Crystal record: Fe3Ni4Pd (Cmmm)

This crystal was built from Fe3Pd5 (Cmmm; itself a constructed crystal) by replacing 80% of the Pd by Ni in an ordered pattern.

Method
The geometry is from PBEsol (VASP, 450 eV cutoff) under symmetry constraints. Values from the machine-learned potential PET-OMat-S follow a separate relaxation.

Computing times, on virtual CPUs of a shared Intel Xeon server
Method | k-points | One run
PBEsol (VASP) | 7×7×10 | not given
LAK (VASP) | 7×7×10 | not given
RPA@PBEsol (VASP) | n/a | not given
PET-OMat-S | n/a | under 1 s on 1 CPU
PBEsol+DMFT (w2dynamics) | 10×8×8 | 16 min on 16 CPUs
One run is the wall time to compute the 8-atom cell from scratch, at fixed geometry with those k-points, plus any analysis of its bands, orbitals and charges, which differs between methods. The RPA's time for a cell covers about twenty starts of its program, on the primitive cell and several k-meshes, which count as one run. DMFT's k-points and times are for primitive cells, which can have fewer atoms, and one run covers its bands and all the iterations of its loop.

The anisotropy is the energy with the spins across an axis, as a mean over such directions, less that with them along it. Here that axis is the orthorhombic axis of 7.18 Å. It is the spin-orbit part alone, with no dipolar or shape energy, for a perfectly ordered crystal at 0 K, from the magnetic force theorem on a finer k-mesh than the one listed (in the first method, 13×13×18). In tests on 17 metals, PBEsol gave the measured sign for 16, but came within a factor of two for only 10. Bulk Fe3Ni4Pd was computed with parallel spins. At its relaxed geometry under PBEsol, the lower of two antiparallel starts ends about 40 meV per magnetic atom higher, and no other order was tried.

Structure
The crystal is orthorhombic (Cmmm). Its primitive cell in extended XYZ format, in Å:
8
Lattice="3.5718 -3.589 0 3.5718 3.589 0 0 0 3.5254" pbc="T T T"
Fe 0 0 0
Fe 3.572 -1.851 1.763
Fe 3.572 1.851 1.763
Pd 3.572 0 0
Ni 1.786 1.795 0
Ni 1.786 -1.795 0
Ni 1.724 0 1.763
Ni 5.42 0 1.763

Stability
At 0 K, PET-OMat-S finds no imaginary vibration in a supercell of 64 atoms. Its PBEsol energy of mixing from Fe3Pd5 and Fe3Ni5 in the Cmmm structure is +18 meV/atom. The RPA's numerical error is about 5 meV per atom in a crystal with a clear gap and 15 in one without (40 in a magnetic metal), or at times three times that, so it doesn't resolve smaller differences. Its formation energies count from magnetic elements whose own energies can be 0.1 to 0.2 eV per atom off. In RPA@PBEsol (VASP), at the PBEsol geometry and so with some strain energy, this crystal's formation energy from the elements is −0.083 eV/atom, and its energy of mixing from Fe3Pd5 and Fe3Ni5 in the Cmmm structure is 22.7 meV/atom.

Properties
Method | Formation energy (eV/atom) | Spin moment per atom (μB) | Volume per atom (Å³) | Magnetocrystalline anisotropy (positive for an easy axis), in meV/atom
PBEsol | −0.035 | 1.38 | 11.30 | 0.006
PET-OMat-S | −0.052 | n/a | 11.76 | n/a

It has no band gap in PBEsol, and the states at the Fermi level are mainly Ni d and Fe d. Dynamical mean-field theory (PBEsol+DMFT in w2dynamics; U = 6.6 eV and J = 0.82 eV on Fe d; U = 8.5 eV and J = 0.93 eV on Ni d; U = 5.1 eV and J = 0.7 eV on Pd d) describes the paramagnet at 600 K. Such results depend on U and J. The paramagnet is a bad metal, in which d electrons of Fe scatter too strongly to form quasiparticles, so it has no mass enhancement. It has unscreened d moments of up to 2.5 μB.